Relaxed surfaces of Co2AlRh3Se2S6 (R-3m)

Miller indices refer to the conventional cell with roughly a = 7.1 Å, c = 17.1 Å. A slab's termination, or an adsorbate's site, needn't be the most stable one. Unless it was free, the lattice is the bulk crystal's, which may come from another functional.

A (01-12) slab (3 Al, 6 Co, 9 Rh, 18 S and 6 Se atoms, net moment 0.1 μB), relaxed in r2SCAN+rVV10 with the first 14 atoms held:
42
Lattice="7.0058 0 0 0 7.0584 0 0 0 27.9766" pbc="T T F"
S 3.466 3.529 12.142
Se 3.604 0 12.241
Rh 1.883 1.765 12.219
Se 0.163 3.529 12.197
Rh 1.883 5.294 12.219
S 0.301 0 12.297
Co 5.24 3.529 13.576
S 1.938 1.625 14.586
S 1.938 5.433 14.586
Al 0.158 0 14.705
Rh 3.661 0 14.705
S 5.384 1.625 14.825
S 5.384 5.433 14.825
Co 2.083 3.529 15.834
Se 0.074 3.529 7.226
Se 3.676 0 7.291
S 6.911 0 7.357
S 3.815 3.529 7.362
Rh 5.373 1.748 7.462
Rh 5.373 5.311 7.462
Co 1.731 0 8.589
S 5.363 1.919 9.685
Rh 0.051 3.529 9.735
Al 3.527 3.529 9.671
S 5.363 5.139 9.685
S 1.801 1.89 9.858
S 1.801 5.168 9.858
Co 5.552 0 10.878
S 3.848 3.529 17.145
S 0.072 0 17.218
Se 3.701 0 17.235
Rh 5.459 1.838 17.176
Rh 5.459 5.221 17.176
Se 0.198 3.529 17.252
Co 1.843 0 18.705
Co 5.498 0 18.996
Al 3.528 3.529 19.406
Rh 0.259 3.529 19.634
S 5.449 2.049 19.675
S 5.449 5.009 19.675
S 1.944 1.927 19.899
S 1.944 5.131 19.899

A (0001) slab (4 Al, 8 Co, 12 Rh, 24 S and 8 Se atoms), relaxed in r2SCAN+rVV10:
56
Lattice="7.0584 0 0 0 12.2255 0 0 0 25.7372" pbc="T T F"
Al 0.118 0.127 8.084
Se 7.028 4.095 8.537
S 3.453 4.47 8.488
Se 3.512 10.201 8.611
S 5.279 1.009 8.665
S 1.855 7.111 8.671
S 5.168 7.111 8.676
S 7.047 10.268 8.7
S 1.891 1.126 8.839
Co 7.046 8.038 9.311
Co 3.737 2.592 9.471
Rh 1.736 5.134 9.924
Rh 5.227 5.115 9.898
Rh 7.045 2.077 10.015
Rh 3.512 8.162 9.984
Rh 5.262 11.215 10.03
Rh 1.782 11.222 10.057
S 5.295 3.077 11.24
S 1.584 3.155 11.337
S 6.995 5.956 11.322
S 5.165 9.25 11.341
Se 7.04 0.033 11.43
Se 3.491 6.116 11.382
S 1.859 9.254 11.358
S 3.513 12.012 11.401
Co 3.445 1.993 11.993
Co 7.037 8.137 12.001
Al 0.01 4.162 12.867
Al 3.546 10.101 12.86
Co 6.974 0.045 13.736
Co 3.5 6.127 13.729
Se 3.51 2.005 14.299
S 7.04 2.252 14.327
Se 7.026 8.147 14.347
S 1.628 5.01 14.382
S 5.381 5.013 14.377
S 3.473 8.307 14.407
S 5.116 11.106 14.392
S 1.768 11.188 14.488
Rh 1.731 3.049 15.697
Rh 5.309 3.041 15.673
Rh 7.046 6.102 15.745
Rh 3.519 12.186 15.713
Rh 1.706 9.148 15.827
Rh 5.274 9.129 15.808
Co 0.214 11.672 16.258
Co 3.553 6.225 16.416
S 5.424 0.911 16.888
S 3.515 3.996 17.028
S 1.663 7.143 17.034
S 1.754 1.03 17.064
Se 7.042 4.063 17.118
S 5.407 7.162 17.077
S 6.993 9.794 17.242
Se 3.505 10.168 17.191
Al 3.653 1.912 17.644

A (10-14) slab (3 Al, 6 Co, 9 Rh, 18 S and 6 Se atoms, net moment 1 μB), relaxed in r2SCAN+rVV10:
42
Lattice="7.0584 0 0 0 9.9449 0 0 0 24.9076" pbc="T T F"
S 5.459 5.283 7.098
S 4.742 9.445 7.173
Rh 5.366 7.405 7.847
Co 4.817 3.834 8.578
Se 6.927 2.607 8.749
Se 0.443 7.6 8.831
Rh 6.943 5.227 8.899
S 3.379 7.383 8.952
S 3.386 2.241 9.083
Al 3.629 9.732 9.119
S 1.497 4.819 10.618
S 1.835 0.101 10.724
Rh 5.232 2.393 10.708
Rh 1.64 2.47 10.673
S 5.27 4.78 10.673
Co 3.393 6.023 10.685
S 5.172 0.028 10.807
Co 0.006 8.698 10.858
Se 3.43 2.384 12.347
S 6.974 2.528 12.283
Al 7.039 4.9 12.454
Rh 3.468 9.878 12.461
S 6.965 7.269 12.631
Se 3.406 7.421 12.581
Co 0.015 1.121 14.091
S 5.183 9.76 14.109
Co 3.358 3.834 14.178
S 5.266 4.989 14.208
Rh 5.224 7.391 14.205
S 1.83 9.698 14.199
S 1.46 4.979 14.303
Rh 1.621 7.325 14.254
Al 3.629 0.07 15.779
S 3.468 2.429 15.823
S 3.379 7.547 15.827
Rh 6.92 4.564 16.009
Se 0.476 2.202 16.148
Se 6.904 7.195 16.133
Co 4.769 5.912 16.299
Rh 5.356 2.393 17.058
S 4.681 0.367 17.745
S 5.419 4.503 17.812

A (10-14) slab (3 Al, 6 Co, 9 Rh, 18 S and 6 Se atoms), relaxed in r2SCAN+rVV10:
42
Lattice="7.0584 0 0 0 9.9449 0 0 0 24.9076" pbc="T T F"
S 5.46 5.294 7.094
S 4.738 9.443 7.172
Rh 5.365 7.404 7.856
Co 4.795 3.859 8.583
Se 6.913 2.591 8.768
Se 0.469 7.594 8.793
Rh 6.935 5.225 8.9
S 3.377 7.374 8.959
S 3.38 2.244 9.072
Al 3.625 9.725 9.113
S 1.489 4.822 10.613
S 1.828 0.1 10.711
Rh 5.223 2.394 10.699
Rh 1.629 2.474 10.657
S 5.264 4.782 10.68
Co 3.385 6.02 10.685
S 5.17 0.025 10.8
Co 0.007 8.683 10.832
Se 3.411 2.376 12.327
S 6.965 2.528 12.275
Al 7.05 4.899 12.453
Rh 3.462 9.871 12.452
S 6.965 7.269 12.631
Se 3.411 7.421 12.577
Co 0.008 1.115 14.074
S 5.17 9.774 14.105
Co 3.385 3.777 14.219
S 5.264 5.016 14.227
Rh 1.629 7.323 14.248
Rh 5.222 7.404 14.206
S 1.829 9.698 14.194
S 1.489 4.976 14.292
Al 3.626 0.073 15.792
S 3.381 7.554 15.834
S 3.378 2.425 15.945
Rh 6.936 4.572 16.005
Se 0.47 2.203 16.113
Se 6.913 7.209 16.139
Co 4.797 5.939 16.323
Rh 5.366 2.394 17.049
S 4.738 0.356 17.733
S 5.461 4.504 17.812

A (10-11) slab (4 Al, 8 Co, 12 Rh, 24 S and 8 Se atoms, net moment 0.3 μB), relaxed in r2SCAN+rVV10 with the first 22 atoms held:
56
Lattice="7.0058 0 0 -0.1056 12.1947 0 0 0 25.8517" pbc="T T F"
S 5.173 3.017 11.304
S 1.617 9.114 11.304
S 1.727 3.211 11.442
S 0.09 6.019 11.442
S 5.177 9.309 11.442
S 3.54 12.116 11.442
Se 3.393 6.064 11.474
Se 6.843 12.161 11.474
Co 1.871 1.091 12.272
Co 5.321 7.189 12.272
Rh 1.672 5.061 12.926
Rh 5.122 11.158 12.926
Co 5.029 2.933 13.579
Co 1.473 9.03 13.579
S 5.173 0.812 14.409
S 3.255 4.102 14.409
Se 6.957 4.057 14.378
S 1.617 6.91 14.409
Se 3.402 10.155 14.378
S 6.705 10.2 14.409
S 1.727 1.007 14.548
S 5.177 7.105 14.548
Rh 4.799 3.016 7.771
S 6.746 2.153 8.478
S 3.146 8.239 8.579
S 1.557 11.01 8.632
S 5.156 5.018 8.735
Se 6.806 8.077 8.68
Se 3.119 1.791 8.835
S 1.684 5.066 8.779
S 5.115 11.162 8.772
Co 1.086 0.745 9.441
Co 4.812 7.11 9.413
Rh 5.158 0.988 10.012
Rh 3.426 4.019 10.036
Al 6.967 4.095 10.047
Rh 1.623 7.109 10.012
Al 3.364 10.141 9.961
Rh 6.883 10.121 9.997
Rh 1.728 3.035 15.82
Rh 6.923 6.094 15.832
Rh 5.166 9.104 15.838
Al 6.839 12.112 15.809
Rh 3.368 12.191 15.813
Al 3.464 6.037 15.907
Co 5.806 3.072 16.398
Co 1.977 9.014 16.433
Se 3.69 2.172 17.085
S 1.678 5.046 17.064
S 5.285 5.062 17.149
S 1.632 11.128 17.059
S 5.109 11.148 17.072
Se -0.037 8.111 17.186
S 3.671 7.936 17.283
S 0.276 1.838 17.41
Rh 2.132 0.8 18.198

A (10-11) slab (4 Al, 8 Co, 12 Rh, 24 S and 8 Se atoms, net moment 1 μB), relaxed in r2SCAN+rVV10 with the first 22 atoms held:
56
Lattice="7.0058 0 0 -0.1056 12.1947 0 0 0 25.8517" pbc="T T F"
S 5.173 3.017 11.304
S 1.617 9.114 11.304
S 1.727 3.211 11.442
S 0.09 6.019 11.442
S 5.177 9.309 11.442
S 3.54 12.116 11.442
Se 3.393 6.064 11.474
Se 6.843 12.161 11.474
Co 1.871 1.091 12.272
Co 5.321 7.189 12.272
Rh 1.672 5.061 12.926
Rh 5.122 11.158 12.926
Co 5.029 2.933 13.579
Co 1.473 9.03 13.579
S 5.173 0.812 14.409
S 3.255 4.102 14.409
Se 6.957 4.057 14.378
S 1.617 6.91 14.409
Se 3.402 10.155 14.378
S 6.705 10.2 14.409
S 1.727 1.007 14.548
S 5.177 7.105 14.548
Rh 4.804 3.04 7.759
S 6.736 2.15 8.465
S 3.148 8.242 8.581
S 1.543 11.032 8.64
S 5.154 5.027 8.742
Se 6.803 8.078 8.68
Se 3.133 1.803 8.829
S 1.681 5.065 8.779
S 5.114 11.161 8.775
Co 1.088 0.777 9.446
Co 4.811 7.118 9.428
Rh 5.16 0.987 10.016
Rh 3.426 4.019 10.036
Rh 1.626 7.109 10.012
Al 3.356 10.15 9.959
Rh 6.879 10.115 10
Al 6.964 4.095 10.052
Rh 1.729 3.031 15.818
Rh 6.925 6.103 15.833
Rh 5.16 9.102 15.835
Al 6.838 12.127 15.817
Rh 3.368 12.187 15.82
Al 3.463 6.027 15.908
Co 1.963 9.028 16.413
Co 5.711 3.1 16.465
Se 3.625 2.142 17.109
S 1.672 5.046 17.068
S 1.63 11.121 17.067
S 5.11 11.141 17.072
S 5.283 5.112 17.177
Se -0.034 8.111 17.191
S 0.278 1.841 17.339
S 3.65 7.949 17.266
Rh 2.109 0.75 18.267

A (01-12) slab (6 Al, 12 Co, 18 Rh, 36 S and 12 Se atoms), relaxed in r2SCAN+rVV10:
84
Lattice="7.0584 0 0 0 14.0115 0 0 0 29.4109" pbc="T T F"
Se 0 2.983 6.778
Se 3.529 13.902 7.043
S 0 13.909 7.381
S 3.529 3.067 7.497
Rh 1.765 1.474 7.608
Rh 5.293 1.474 7.608
Co 0 3.143 9.02
Co 0 13.108 9.408
S 1.929 8.588 9.534
S 5.129 8.588 9.534
Rh 3.529 13.962 9.516
Rh 3.529 6.899 9.749
S 1.784 1.772 9.842
S 5.275 1.772 9.842
Al 3.529 3.595 9.77
S 1.807 5.124 9.814
S 5.251 5.124 9.814
S 2.001 12.167 9.849
S 5.057 12.167 9.849
Al 3.529 10.159 10.02
Co 0 8.507 10.76
Co 0 1.444 11.075
Se 3.529 6.842 12.11
Se 3.529 13.893 12.099
S 3.529 3.567 12.186
Rh 1.772 5.147 12.207
Rh 5.287 5.147 12.207
Se 0 10.413 12.232
Rh 1.797 12.126 12.216
Rh 5.262 12.126 12.216
Se 0 3.464 12.265
S 0 6.741 12.252
S 3.529 10.54 12.27
S 0 13.653 12.281
Co 3.529 1.758 13.563
Co 3.529 8.713 13.596
S 1.622 5.094 14.598
S 5.436 5.094 14.598
Al 0 6.861 14.629
S 1.618 12.091 14.588
S 5.441 12.091 14.588
Rh 0 3.351 14.704
Rh 0 10.357 14.705
S 1.622 1.609 14.811
S 5.436 1.609 14.811
S 1.618 8.623 14.822
S 5.441 8.623 14.822
Al 0 13.853 14.781
Co 3.529 4.945 15.847
Co 3.529 12.002 15.814
Se 0 3.239 17.144
S 0 7.061 17.128
S 3.529 10.175 17.14
Rh 1.772 1.555 17.202
Rh 5.287 1.555 17.202
S 3.529 3.136 17.223
Rh 1.797 8.588 17.194
Rh 5.262 8.588 17.194
Se 0 10.301 17.178
S 0 13.974 17.157
Se 3.529 6.821 17.31
Se 3.529 13.872 17.3
Co 0 5.258 18.333
Co 0 12.208 18.649
Al 3.529 10.555 19.389
S 1.807 1.58 19.595
S 5.251 1.58 19.595
Al 3.529 3.108 19.638
S 1.784 4.931 19.567
S 5.275 4.931 19.567
S 2.001 8.548 19.561
S 5.057 8.548 19.561
Rh 3.529 13.816 19.66
Rh 3.529 6.752 19.893
S 1.929 12.127 19.876
S 5.129 12.127 19.876
Co 0 7.609 20.004
Co 0 3.56 20.389
Rh 1.765 5.229 21.801
Rh 5.293 5.229 21.801
S 3.529 3.636 21.911
S 0 6.806 22.03
Se 3.529 6.813 22.367
Se 0 3.72 22.631
